Relaxed structures from a DFT study of the reaction SiH2Cl2(g) → SiH2Cl* + Cl* (dissociative adsorption) at the two atoms of one dimer (bare Ge and bare Ge) on otherwise H-covered Ge(001)-2×1

They can include metastable forms and reference structures, such as a clean host or a free molecule. Learned potentials proposed many of the starting structures, and made any amorphous part.

A slab (Cl2Ge112H48Si), relaxed in r2SCAN+rVV10 with the first 64 atoms held:
163
Lattice="16.001 0 0 0 16.001 0 0 0 27.5" pbc="T T F"
H 2 0.829 6
H 6 0.829 6
H 10.001 0.829 6
H 14.001 0.829 6
H 2 3.171 6
H 6 3.171 6
H 10.001 3.171 6
H 14.001 3.171 6
H 2 4.829 6
H 6 4.829 6
H 10.001 4.829 6
H 14.001 4.829 6
H 2 7.171 6
H 6 7.171 6
H 10.001 7.171 6
H 14.001 7.171 6
H 2 8.83 6
H 6 8.83 6
H 10.001 8.83 6
H 14.001 8.83 6
H 2 11.172 6
H 6 11.172 6
H 10.001 11.172 6
H 14.001 11.172 6
H 2 12.83 6
H 6 12.83 6
H 10.001 12.83 6
H 14.001 12.83 6
H 2 15.172 6
H 6 15.172 6
H 10.001 15.172 6
H 14.001 15.172 6
Ge 2 2 7
Ge 6 2 7
Ge 10.001 2 7
Ge 14.001 2 7
Ge 2 6 7
Ge 6 6 7
Ge 10.001 6 7
Ge 14.001 6 7
Ge 2 10.001 7
Ge 6 10.001 7
Ge 10.001 10.001 7
Ge 14.001 10.001 7
Ge 2 14.001 7
Ge 6 14.001 7
Ge 10.001 14.001 7
Ge 14.001 14.001 7
Ge 0 2 8.414
Ge 4 2 8.414
Ge 8.001 2 8.414
Ge 12.001 2 8.414
Ge 0 6 8.414
Ge 4 6 8.414
Ge 8.001 6 8.414
Ge 12.001 6 8.414
Ge 0 10.001 8.414
Ge 4 10.001 8.414
Ge 8.001 10.001 8.414
Ge 12.001 10.001 8.414
Ge 0 14.001 8.414
Ge 4 14.001 8.414
Ge 8.001 14.001 8.414
Ge 12.001 14.001 8.414
Ge 4.032 -0.001 9.823
Ge 7.971 0 9.822
Ge 12.037 -0.001 9.82
Ge 15.972 0 9.821
Ge 4.026 4 9.821
Ge 7.967 4.001 9.823
Ge 12.029 4.003 9.827
Ge 15.961 4.002 9.826
Ge 4.028 7.999 9.821
Ge 7.974 8 9.821
Ge 12.042 7.999 9.823
Ge 15.966 8 9.823
Ge 4.027 12.001 9.82
Ge 7.969 12.001 9.822
Ge 12.037 12.001 9.821
Ge 15.965 11.999 9.825
Ge 2.001 -0.001 11.15
Ge 10.006 -0.002 11.144
Ge 1.995 4 11.148
Ge 1.998 8.001 11.149
Ge 10.007 8.002 11.144
Ge 1.999 11.999 11.15
Ge 10.004 12.01 11.143
Ge 9.993 4.005 11.157
Ge 14.005 -0.001 11.319
Ge 5.996 3.994 11.316
Ge 13.994 4.01 11.332
Ge 6.001 7.999 11.31
Ge 14.006 8 11.332
Ge 5.997 12.006 11.314
Ge 13.999 11.992 11.33
Ge 6.002 15.998 11.319
Ge 2 2 12.513
Ge 10.011 1.996 12.506
Ge 1.994 6 12.511
Ge 10.038 6.016 12.531
Ge 2.002 10 12.515
Ge 10.052 10.003 12.502
Ge 2.001 13.999 12.512
Ge 10.007 14.003 12.512
Ge 5.999 1.997 12.781
Ge 14.003 1.999 12.779
Ge 5.984 6.001 12.771
Ge 13.977 6.007 12.807
Ge 5.987 9.998 12.765
Ge 13.982 9.995 12.803
Ge 6.003 13.999 12.785
Ge 14.002 14 12.78
Ge 8.116 10.038 14.027
Ge 0.118 2 14.072
Ge 3.882 1.999 14.073
Ge 8.125 1.985 14.055
Ge 11.89 2.003 14.07
Ge 0.111 6.001 14.069
Ge 3.875 5.999 14.073
Ge 8.092 5.964 14.081
Ge 11.878 6.108 14.146
Ge 11.88 9.896 14.132
Ge 0.115 9.999 14.068
Ge 3.884 10 14.079
Ge 0.119 13.998 14.072
Ge 3.883 13.999 14.072
Ge 8.124 13.995 14.071
Ge 11.889 13.992 14.073
Ge 9.073 8.011 14.99
Ge 0.753 -0.002 15.332
Ge 0.75 4.002 15.332
Ge 3.246 3.998 15.334
Ge 8.796 3.968 15.318
Ge 11.29 4.026 15.315
Ge 0.748 8 15.331
Ge 3.242 7.999 15.334
Ge 0.753 11.996 15.332
Ge 3.249 12.002 15.336
Ge 8.792 11.998 15.326
Ge 11.287 11.967 15.314
Ge 3.248 15.999 15.333
Ge 8.761 15.995 15.33
Ge 11.257 15.999 15.329
Ge 11.47 8.008 15.765
H 5.991 6.041 16.511
H 8.226 3.957 16.749
H 3.785 0 16.775
H 8.22 0.004 16.771
H 11.786 0.001 16.774
H 0.219 3.999 16.776
H 3.787 4.006 16.776
H 11.773 3.98 16.776
H 0.22 7.999 16.776
H 3.769 7.994 16.78
H 0.22 11.998 16.775
H 3.788 12.001 16.777
H 8.219 11.96 16.753
H 11.781 12.01 16.771
H 0.219 15.999 16.775
Cl 6.972 8.619 17.352
Si 6.581 6.631 17.727
H 7.855 6.014 18.126
Cl 5.245 6.475 19.254

A slab (Cl2Ge112H48Si), relaxed in r2SCAN+rVV10 with the first 64 atoms held:
163
Lattice="16.001 0 0 0 16.001 0 0 0 27.5" pbc="T T F"
H 2 0.829 6
H 6 0.829 6
H 10.001 0.829 6
H 14.001 0.829 6
H 2 3.171 6
H 6 3.171 6
H 10.001 3.171 6
H 14.001 3.171 6
H 2 4.829 6
H 6 4.829 6
H 10.001 4.829 6
H 14.001 4.829 6
H 2 7.171 6
H 6 7.171 6
H 10.001 7.171 6
H 14.001 7.171 6
H 2 8.83 6
H 6 8.83 6
H 10.001 8.83 6
H 14.001 8.83 6
H 2 11.172 6
H 6 11.172 6
H 10.001 11.172 6
H 14.001 11.172 6
H 2 12.83 6
H 6 12.83 6
H 10.001 12.83 6
H 14.001 12.83 6
H 2 15.172 6
H 6 15.172 6
H 10.001 15.172 6
H 14.001 15.172 6
Ge 2 2 7
Ge 6 2 7
Ge 10.001 2 7
Ge 14.001 2 7
Ge 2 6 7
Ge 6 6 7
Ge 10.001 6 7
Ge 14.001 6 7
Ge 2 10.001 7
Ge 6 10.001 7
Ge 10.001 10.001 7
Ge 14.001 10.001 7
Ge 2 14.001 7
Ge 6 14.001 7
Ge 10.001 14.001 7
Ge 14.001 14.001 7
Ge 0 2 8.414
Ge 4 2 8.414
Ge 8.001 2 8.414
Ge 12.001 2 8.414
Ge 0 6 8.414
Ge 4 6 8.414
Ge 8.001 6 8.414
Ge 12.001 6 8.414
Ge 0 10.001 8.414
Ge 4 10.001 8.414
Ge 8.001 10.001 8.414
Ge 12.001 10.001 8.414
Ge 0 14.001 8.414
Ge 4 14.001 8.414
Ge 8.001 14.001 8.414
Ge 12.001 14.001 8.414
Ge 4.033 -0.001 9.822
Ge 7.971 -0.001 9.821
Ge 12.036 0 9.821
Ge 15.972 0 9.82
Ge 4.025 4 9.821
Ge 7.967 4.001 9.821
Ge 12.033 4.003 9.827
Ge 15.964 4.002 9.825
Ge 4.028 8 9.822
Ge 7.975 8 9.822
Ge 12.045 8 9.825
Ge 15.967 8 9.824
Ge 4.026 12.002 9.819
Ge 7.966 12.002 9.82
Ge 12.032 11.998 9.825
Ge 15.965 12 9.824
Ge 2.002 0 11.148
Ge 10.01 7.997 11.148
Ge 1.997 12.002 11.147
Ge 9.994 12.005 11.148
Ge 10.003 15.999 11.144
Ge 1.995 4.002 11.151
Ge 9.994 3.999 11.151
Ge 1.998 7.999 11.151
Ge 6.003 -0.001 11.319
Ge 14.007 0 11.317
Ge 5.996 3.993 11.313
Ge 13.999 4.011 11.334
Ge 6.003 8 11.31
Ge 14.009 7.996 11.336
Ge 5.997 12.01 11.312
Ge 13.999 11.994 11.329
Ge 2.001 2 12.51
Ge 10.003 1.995 12.506
Ge 1.994 6 12.518
Ge 10.048 6.005 12.528
Ge 2 10.002 12.509
Ge 10.039 9.994 12.517
Ge 2.001 14.001 12.511
Ge 10.007 14.003 12.511
Ge 6.001 1.998 12.781
Ge 14.006 2 12.778
Ge 5.986 5.999 12.765
Ge 13.99 6.004 12.816
Ge 5.986 10.004 12.762
Ge 13.993 9.996 12.799
Ge 6.002 14.002 12.784
Ge 14.005 14.002 12.779
Ge 0.122 2.001 14.071
Ge 3.885 1.998 14.068
Ge 8.122 1.996 14.066
Ge 11.888 2.003 14.059
Ge 0.119 6.003 14.09
Ge 3.882 5.999 14.07
Ge 8.093 5.959 14.071
Ge 11.889 6.09 14.149
Ge 11.889 9.918 14.121
Ge 0.121 9.999 14.07
Ge 3.882 10.004 14.068
Ge 8.092 10.045 14.069
Ge 0.121 14.001 14.072
Ge 3.883 14.002 14.07
Ge 8.125 14.004 14.069
Ge 11.891 13.998 14.07
Ge 9.076 8.003 14.951
Ge 0.755 0.001 15.332
Ge 3.25 0 15.332
Ge 8.763 0.001 15.333
Ge 11.259 0.003 15.327
Ge 0.763 3.996 15.338
Ge 3.256 3.997 15.33
Ge 8.794 3.98 15.333
Ge 11.286 4.012 15.318
Ge 0.767 8.009 15.34
Ge 3.26 8.003 15.328
Ge 0.754 11.999 15.331
Ge 3.25 12.003 15.332
Ge 8.799 12.019 15.334
Ge 11.292 11.978 15.316
Ge 11.453 8.018 15.707
H 0.221 0 16.775
H 3.789 0.001 16.772
H 8.225 0.001 16.774
H 11.791 0.008 16.77
H 11.77 3.922 16.773
H 0.249 3.97 16.786
H 3.799 3.998 16.769
H 8.228 4.005 16.763
H 0.255 8.032 16.788
H 3.805 8.006 16.767
H 0.222 12 16.774
H 3.79 12 16.772
H 8.233 11.99 16.764
H 11.792 12.01 16.772
Cl 14.026 5.966 17.524
H 11.234 6.001 18.269
Si 12.512 6.499 18.801
H 12.549 7.955 19.005
Cl 12.844 5.584 20.604

A slab (Cl2Ge112H48Si), relaxed in r2SCAN+rVV10 with the first 64 atoms held:
163
Lattice="16.001 0 0 0 16.001 0 0 0 27.5" pbc="T T F"
H 2 0.829 6
H 6 0.829 6
H 10.001 0.829 6
H 14.001 0.829 6
H 2 3.171 6
H 6 3.171 6
H 10.001 3.171 6
H 14.001 3.171 6
H 2 4.829 6
H 6 4.829 6
H 10.001 4.829 6
H 14.001 4.829 6
H 2 7.171 6
H 6 7.171 6
H 10.001 7.171 6
H 14.001 7.171 6
H 2 8.83 6
H 6 8.83 6
H 10.001 8.83 6
H 14.001 8.83 6
H 2 11.172 6
H 6 11.172 6
H 10.001 11.172 6
H 14.001 11.172 6
H 2 12.83 6
H 6 12.83 6
H 10.001 12.83 6
H 14.001 12.83 6
H 2 15.172 6
H 6 15.172 6
H 10.001 15.172 6
H 14.001 15.172 6
Ge 2 2 7
Ge 6 2 7
Ge 10.001 2 7
Ge 14.001 2 7
Ge 2 6 7
Ge 6 6 7
Ge 10.001 6 7
Ge 14.001 6 7
Ge 2 10.001 7
Ge 6 10.001 7
Ge 10.001 10.001 7
Ge 14.001 10.001 7
Ge 2 14.001 7
Ge 6 14.001 7
Ge 10.001 14.001 7
Ge 14.001 14.001 7
Ge 0 2 8.414
Ge 4 2 8.414
Ge 8.001 2 8.414
Ge 12.001 2 8.414
Ge 0 6 8.414
Ge 4 6 8.414
Ge 8.001 6 8.414
Ge 12.001 6 8.414
Ge 0 10.001 8.414
Ge 4 10.001 8.414
Ge 8.001 10.001 8.414
Ge 12.001 10.001 8.414
Ge 0 14.001 8.414
Ge 4 14.001 8.414
Ge 8.001 14.001 8.414
Ge 12.001 14.001 8.414
Ge 4.033 0 9.823
Ge 7.97 -0.001 9.821
Ge 12.035 0 9.821
Ge 15.973 0 9.82
Ge 4.026 4 9.822
Ge 7.967 4.001 9.821
Ge 12.031 4.003 9.827
Ge 15.964 4.002 9.825
Ge 4.029 8 9.822
Ge 7.976 7.999 9.823
Ge 12.044 8 9.824
Ge 15.968 8 9.823
Ge 4.027 12.001 9.82
Ge 7.966 12.002 9.819
Ge 12.032 11.998 9.825
Ge 15.965 12 9.823
Ge 2.001 0.001 11.149
Ge 10.009 7.996 11.15
Ge 1.997 12.002 11.148
Ge 9.993 12.004 11.147
Ge 10.002 15.999 11.143
Ge 1.996 4.002 11.15
Ge 9.994 4.001 11.153
Ge 1.999 7.999 11.15
Ge 6.004 0 11.321
Ge 14.007 0 11.316
Ge 5.998 3.994 11.315
Ge 13.998 4.01 11.331
Ge 6.004 7.999 11.313
Ge 14.009 7.997 11.333
Ge 5.997 12.008 11.314
Ge 14 11.994 11.327
Ge 2 2.001 12.512
Ge 10.002 1.995 12.505
Ge 1.995 6.001 12.517
Ge 10.048 6.006 12.532
Ge 2 10.001 12.51
Ge 10.039 9.995 12.515
Ge 2.002 14.001 12.511
Ge 10.007 14.003 12.51
Ge 6.002 1.999 12.785
Ge 14.005 1.998 12.775
Ge 5.989 5.999 12.771
Ge 13.987 6.004 12.81
Ge 5.989 10.002 12.766
Ge 13.991 9.997 12.796
Ge 6.003 14.001 12.785
Ge 14.004 14.002 12.777
Ge 0.118 2.002 14.071
Ge 3.883 2 14.071
Ge 8.125 1.997 14.069
Ge 11.888 2.002 14.055
Ge 0.115 6.004 14.082
Ge 3.88 5.999 14.073
Ge 8.098 5.958 14.082
Ge 11.889 9.912 14.116
Ge 0.118 10 14.068
Ge 3.881 10.003 14.07
Ge 8.097 10.04 14.073
Ge 0.12 14.002 14.07
Ge 3.884 14.002 14.071
Ge 8.126 14.003 14.07
Ge 11.892 13.997 14.069
Ge 11.892 6.089 14.151
Ge 9.092 8.001 14.96
Ge 0.753 0.001 15.331
Ge 3.248 0 15.332
Ge 8.765 0 15.332
Ge 11.261 0.003 15.324
Ge 0.754 4 15.336
Ge 3.249 3.998 15.333
Ge 8.804 3.979 15.34
Ge 11.296 4.009 15.319
Ge 0.76 8.006 15.336
Ge 3.254 8.002 15.331
Ge 0.754 12 15.329
Ge 3.249 12.003 15.331
Ge 8.801 12.016 15.334
Ge 11.295 11.973 15.312
Ge 11.471 8.018 15.715
H 0.219 -0.001 16.774
H 3.786 0.001 16.774
H 8.229 0 16.775
H 11.795 0.009 16.767
H 11.793 3.912 16.767
H 0.228 3.986 16.781
H 3.789 4 16.774
H 8.239 3.999 16.771
H 0.24 8.019 16.783
H 3.796 8.005 16.771
H 0.223 12.003 16.773
H 3.787 12.001 16.773
H 8.239 11.99 16.765
H 11.794 12.004 16.769
Cl 13.912 5.968 17.806
Cl 10.705 5.93 18.843
H 12.49 8.194 18.962
Si 12.561 6.736 19.138
H 13.002 6.344 20.488
